Relaxed structures: I41/a HfGeO4(001) on Fm-3m LiCl(100)

1 cell of HfGeO4(001) on 2 of LiCl(100), with [010] along [001]; the film is strained by +4.9% and +4.9% in the plane and −3.6% along its normal. The learned potential PET-MAD placed the film on the substrate, for up to three pairs of terminations. DFT then relaxed up to 6 Å on each side of the interface, with the rest of the substrate held and the rest of the film rigid, and the same atoms of each slab alone.

The interface (16 Cl, 7 Ge, 7 Hf, 16 Li and 28 O atoms), relaxed in r2SCAN+rVV10:
74
Lattice="3.5939 3.5939 0 -3.5939 3.5939 0 0 0 50.4" pbc="T T F"
Cl -3.591 3.591 6.98
Cl 0.003 3.591 6.98
Li -1.794 1.8 7.156
Li 1.8 1.8 7.156
Li -3.585 3.6 9.521
Li 0.009 3.6 9.521
Cl -1.797 5.388 9.586
Cl 1.797 5.388 9.586
Cl 0 0 12.105
Li -1.797 1.797 12.105
Li 1.797 1.797 12.105
Cl 0 3.594 12.105
Li 0 0 14.646
Cl -1.797 1.797 14.646
Cl 1.797 1.797 14.646
Li 0 3.594 14.646
Cl 0 0 17.188
Li -1.797 1.797 17.188
Li 1.797 1.797 17.188
Cl 0 3.594 17.188
Li 0 0 19.729
Cl -1.797 1.797 19.729
Cl 1.797 1.797 19.729
Li 0 3.594 19.729
Cl 0.009 0.025 22.264
Cl -0.011 3.567 22.264
Li -1.764 5.404 22.274
Li 1.762 5.377 22.274
Li 0.053 0.071 24.778
Li -0.058 3.519 24.777
Cl 1.681 5.339 24.832
Cl -1.686 5.439 24.836
O 0.144 0.152 26.682
O -0.157 3.438 26.68
Ge -0.008 1.795 27.375
Hf -0.009 5.388 27.528
O 1.59 2.099 28.222
O 1.987 5.085 28.221
O -0.224 3.979 29.214
O 0.208 6.797 29.213
Ge -1.805 3.59 29.99
Hf 1.789 3.59 29.985
O 1.398 1.563 30.805
O -1.415 2.023 30.804
O 3.186 3.35 31.7
O 0.389 3.831 31.7
Hf -0.008 1.793 32.516
Ge -0.01 5.388 32.517
O -2.052 2.195 33.352
O -1.561 4.984 33.351
O -0.256 0.396 34.199
O 0.237 3.188 34.201
Hf -1.805 3.591 35.036
Ge 1.788 3.591 35.037
O 1.386 5.143 35.871
O -1.405 5.633 35.871
O -0.41 3.346 36.72
O -3.202 3.837 36.719
Ge -0.01 1.794 37.555
Hf -0.008 5.387 37.554
O 1.542 2.195 38.389
O 2.033 4.984 38.389
O -0.235 3.986 39.273
O 0.217 6.79 39.273
Ge -1.806 3.592 40.083
Hf 1.789 3.59 40.1
O -1.417 2.011 40.85
O 1.395 1.578 40.85
O 3.278 3.388 41.887
O 0.293 3.796 41.887
Hf -0.012 1.794 42.505
Ge -0.012 5.388 42.773
O -1.935 1.947 43.421
O -1.682 5.237 43.421

The strained slab of I41/a HfGeO4(001) alone (7 Ge, 7 Hf and 28 O atoms), relaxed in r2SCAN+rVV10:
42
Lattice="3.5939 3.5939 0 -3.5939 3.5939 0 0 0 30.24" pbc="T T F"
O -0.16 3.463 6.736
O -3.454 3.715 6.737
Ge -0.01 1.792 7.384
Hf -0.01 5.386 7.645
O 1.582 2.09 8.268
O 1.992 5.088 8.268
O -0.222 3.984 9.31
O 0.202 6.786 9.31
Ge -1.807 3.587 10.07
Hf 1.787 3.588 10.061
O 1.396 1.564 10.876
O -1.416 2.017 10.876
O 3.184 3.348 11.783
O 0.389 3.825 11.784
Hf -0.009 1.79 12.596
Ge -0.011 5.384 12.596
O -2.053 2.191 13.431
O -1.562 4.98 13.43
O -0.257 0.392 14.278
O 0.236 3.185 14.28
Hf -1.806 3.587 15.115
Ge 1.787 3.587 15.117
O 1.385 5.139 15.95
O -1.406 5.629 15.95
O -0.411 3.342 16.799
O -3.203 3.833 16.799
Ge -0.011 1.79 17.634
Hf -0.009 5.384 17.634
O 1.54 2.191 18.469
O 2.032 4.98 18.468
O -0.236 3.982 19.352
O 0.216 6.786 19.352
Ge -1.807 3.588 20.163
Hf 1.788 3.586 20.179
O 1.394 1.575 20.93
O -1.417 2.008 20.929
O 3.277 3.384 21.966
O 0.292 3.792 21.966
Hf -0.013 1.79 22.585
Ge -0.013 5.384 22.852
O -1.936 1.943 23.501
O -1.683 5.233 23.501
